Relaxed structures: R-3m Sb(0001) on P3121 Te(10-10)

10 cells of Sb(0001) on 6 of Te(10-10), with [10-10] along [1-21-3]; the film is strained by +1.9% and −3.6% in the plane and +1.2% along its normal. The learned potential PET-MAD placed the film on the substrate, for up to three pairs of terminations. DFT then relaxed up to 6 Å on each side of the interface, with the rest of the substrate held and the rest of the film rigid, and the same atoms of each slab alone.

The interface (Sb80Te108), relaxed in r2SCAN+rVV10:
188
Lattice="4.4666 5.9503 0 -17.8663 11.9007 0 0 0 51.2" pbc="T T F"
Te -6.184 5.838 6.857
Te -1.718 5.838 6.857
Te 2.749 5.838 6.857
Te -15.118 11.788 6.857
Te -10.651 11.788 6.857
Te -6.184 11.788 6.857
Te 1.069 1.902 7.77
Te -7.864 7.852 7.77
Te -3.398 7.852 7.77
Te 1.069 7.852 7.77
Te -12.331 13.802 7.77
Te -7.864 13.802 7.77
Te -1.65 3.876 8.882
Te 2.817 3.876 8.882
Te -10.583 9.826 8.882
Te -6.116 9.826 8.882
Te -1.65 9.827 8.882
Te -10.583 15.777 8.882
Te -8.36 5.936 10.777
Te -3.894 5.936 10.777
Te 0.573 5.936 10.777
Te -17.294 11.886 10.777
Te -12.827 11.886 10.777
Te -8.36 11.886 10.777
Te -1.185 1.983 11.791
Te -10.118 7.934 11.791
Te -5.651 7.934 11.791
Te -1.185 7.934 11.791
Te -14.585 13.884 11.791
Te -10.118 13.884 11.791
Te -3.874 3.967 12.817
Te 0.592 3.967 12.817
Te -12.807 9.917 12.817
Te -8.341 9.917 12.817
Te -3.874 9.917 12.817
Te -12.807 15.868 12.817
Te -6.107 5.95 14.633
Te -1.641 5.95 14.633
Te 2.826 5.95 14.633
Te -15.041 11.901 14.633
Te -10.574 11.901 14.633
Te -6.107 11.901 14.633
Te 1.048 1.983 15.659
Te -7.885 7.934 15.659
Te -3.418 7.934 15.659
Te 1.048 7.934 15.659
Te -12.351 13.884 15.659
Te -7.885 13.884 15.659
Te -1.641 3.967 16.685
Te 2.826 3.967 16.685
Te -10.574 9.917 16.685
Te -6.107 9.917 16.685
Te -1.641 9.917 16.685
Te -10.574 15.868 16.685
Te -8.341 5.95 18.501
Te -3.874 5.95 18.501
Te 0.592 5.95 18.501
Te -17.274 11.901 18.501
Te -12.807 11.901 18.501
Te -8.341 11.901 18.501
Te -1.185 1.983 19.527
Te -10.118 7.934 19.527
Te -5.651 7.934 19.527
Te -1.185 7.934 19.527
Te -14.585 13.884 19.527
Te -10.118 13.884 19.527
Te -3.874 3.967 20.553
Te 0.592 3.967 20.553
Te -12.807 9.917 20.553
Te -8.341 9.917 20.553
Te -3.874 9.917 20.553
Te -12.807 15.868 20.553
Te -6.107 5.95 22.369
Te -1.641 5.95 22.369
Te 2.826 5.95 22.369
Te -15.041 11.901 22.369
Te -10.574 11.901 22.369
Te -6.107 11.901 22.369
Te 1.048 1.983 23.395
Te -7.885 7.934 23.395
Te -3.418 7.934 23.395
Te 1.048 7.934 23.395
Te -12.351 13.884 23.395
Te -7.885 13.884 23.395
Te -1.642 3.987 24.408
Te 2.828 3.99 24.419
Te -10.582 9.934 24.418
Te -6.101 9.943 24.405
Te -1.635 9.94 24.412
Te -10.568 15.883 24.401
Te -8.34 6.041 26.172
Te 0.578 5.985 26.233
Te -3.873 6.062 26.249
Te -12.885 11.976 26.17
Te -8.433 11.896 26.307
Te -17.254 11.958 26.262
Te -1.28 1.979 27.218
Te -10.264 7.887 27.209
Te -1.214 7.981 27.242
Te -10.292 13.858 27.241
Te -5.695 8.001 27.336
Te -14.664 13.929 27.306
Te -3.838 3.983 28.145
Te -13.035 9.983 28.155
Te 0.407 4.026 28.251
Te -8.628 9.918 28.301
Te -4.031 10.098 28.269
Te -12.872 15.926 28.27
Sb 2.43 4.598 31.216
Sb -15.876 12.304 31.151
Sb -11.831 14.063 31.204
Sb -1.581 2.789 31.25
Sb -5.192 5.193 31.306
Sb -1.158 6.922 31.259
Sb -8.727 7.52 31.274
Sb -8.221 11.768 31.295
Sb -4.698 9.254 31.393
Sb -12.219 9.887 31.376
Sb -14.823 10.121 32.733
Sb -14.355 14.267 32.701
Sb -0.476 0.583 32.75
Sb -4.105 2.955 32.774
Sb -0.053 4.745 32.791
Sb -7.247 9.509 32.817
Sb -10.729 11.927 32.82
Sb -7.67 5.337 32.855
Sb -3.599 7.066 32.894
Sb -11.151 7.701 32.905
Sb 1.069 2.518 35.129
Sb -2.5 4.894 35.135
Sb 1.518 6.685 35.133
Sb -6.074 7.282 35.144
Sb -2.054 9.064 35.131
Sb -9.643 9.665 35.133
Sb -5.625 11.445 35.139
Sb -13.222 12.044 35.133
Sb -9.201 13.828 35.14
Sb -12.774 16.205 35.126
Sb -1.422 2.698 36.655
Sb 2.598 4.483 36.655
Sb -4.995 5.078 36.655
Sb -0.975 6.863 36.655
Sb -8.568 7.458 36.655
Sb -4.548 9.243 36.655
Sb -12.141 9.838 36.655
Sb -8.121 11.623 36.655
Sb -15.715 12.218 36.655
Sb -11.695 14.003 36.655
Sb -0.397 0.537 38.945
Sb -3.971 2.917 38.945
Sb 0.049 4.703 38.945
Sb -7.544 5.298 38.945
Sb -3.524 7.083 38.945
Sb -11.117 7.678 38.945
Sb -7.097 9.463 38.945
Sb -14.69 10.058 38.945
Sb -10.671 11.843 38.945
Sb -14.244 14.223 38.945
Sb 1.125 2.49 40.452
Sb -2.448 4.87 40.452
Sb 1.572 6.655 40.452
Sb -6.022 7.25 40.452
Sb -2.002 9.036 40.452
Sb -9.595 9.63 40.452
Sb -5.575 11.416 40.452
Sb -13.168 12.011 40.452
Sb -9.148 13.796 40.452
Sb -12.722 16.176 40.452
Sb -1.337 2.65 42.809
Sb 2.683 4.435 42.809
Sb -4.91 5.03 42.809
Sb -0.89 6.815 42.809
Sb -8.484 7.41 42.809
Sb -4.464 9.195 42.809
Sb -12.057 9.79 42.809
Sb -8.037 11.576 42.809
Sb -15.63 12.171 42.809
Sb -11.61 13.956 42.809
Sb -0.263 0.439 44.329
Sb -3.836 2.819 44.329
Sb 0.183 4.604 44.329
Sb -7.41 5.199 44.329
Sb -3.39 6.984 44.329
Sb -10.983 7.579 44.329
Sb -6.963 9.364 44.329
Sb -14.556 9.96 44.329
Sb -10.536 11.745 44.329
Sb -14.11 14.125 44.329

The strained slab of R-3m Sb(0001) alone (Sb80), relaxed in r2SCAN+rVV10:
80
Lattice="4.4666 5.9503 0 -17.8663 11.9007 0 0 0 26.88" pbc="T T F"
Sb -1.577 2.784 6.911
Sb 2.443 4.57 6.911
Sb -5.149 5.162 6.912
Sb -1.13 6.947 6.911
Sb -8.723 7.544 6.914
Sb -4.704 9.328 6.912
Sb -12.298 9.925 6.911
Sb -8.277 11.711 6.913
Sb -15.87 12.305 6.912
Sb -11.851 14.09 6.911
Sb -0.506 0.587 8.441
Sb -4.079 2.964 8.44
Sb -0.059 4.75 8.44
Sb -7.651 5.345 8.441
Sb -3.631 7.13 8.44
Sb -11.226 7.728 8.441
Sb -7.206 9.513 8.441
Sb -14.8 10.106 8.44
Sb -10.78 11.892 8.44
Sb -14.353 14.272 8.44
Sb 1.057 2.52 10.779
Sb -2.517 4.9 10.778
Sb 1.503 6.685 10.779
Sb -6.09 7.28 10.778
Sb -2.07 9.065 10.779
Sb -9.663 9.66 10.779
Sb -5.643 11.446 10.778
Sb -13.236 12.04 10.778
Sb -9.216 13.825 10.779
Sb -12.79 16.206 10.779
Sb -1.437 2.698 12.298
Sb 2.582 4.483 12.298
Sb -5.011 5.079 12.298
Sb -0.991 6.864 12.298
Sb -8.584 7.459 12.298
Sb -4.564 9.244 12.298
Sb -12.157 9.839 12.298
Sb -8.137 11.624 12.298
Sb -15.73 12.219 12.298
Sb -11.711 14.004 12.298
Sb -0.413 0.538 14.587
Sb -3.987 2.918 14.587
Sb 0.033 4.703 14.587
Sb -7.56 5.298 14.587
Sb -3.54 7.083 14.587
Sb -11.133 7.678 14.587
Sb -7.113 9.463 14.587
Sb -14.706 10.059 14.587
Sb -10.686 11.844 14.587
Sb -14.26 14.224 14.587
Sb 1.109 2.491 16.095
Sb -2.464 4.871 16.095
Sb 1.556 6.656 16.095
Sb -6.037 7.251 16.095
Sb -2.018 9.036 16.095
Sb -9.611 9.631 16.095
Sb -5.591 11.416 16.095
Sb -13.184 12.011 16.095
Sb -9.164 13.796 16.095
Sb -12.737 16.177 16.095
Sb -1.353 2.651 18.452
Sb 2.667 4.436 18.452
Sb -4.926 5.031 18.452
Sb -0.906 6.816 18.452
Sb -8.499 7.411 18.452
Sb -4.48 9.196 18.452
Sb -12.073 9.791 18.452
Sb -8.053 11.576 18.452
Sb -15.646 12.171 18.452
Sb -11.626 13.956 18.452
Sb -0.279 0.44 19.972
Sb -3.852 2.82 19.972
Sb 0.167 4.605 19.972
Sb -7.426 5.2 19.972
Sb -3.406 6.985 19.972
Sb -10.999 7.58 19.972
Sb -6.979 9.365 19.972
Sb -14.572 9.96 19.972
Sb -10.552 11.745 19.972
Sb -14.125 14.125 19.972
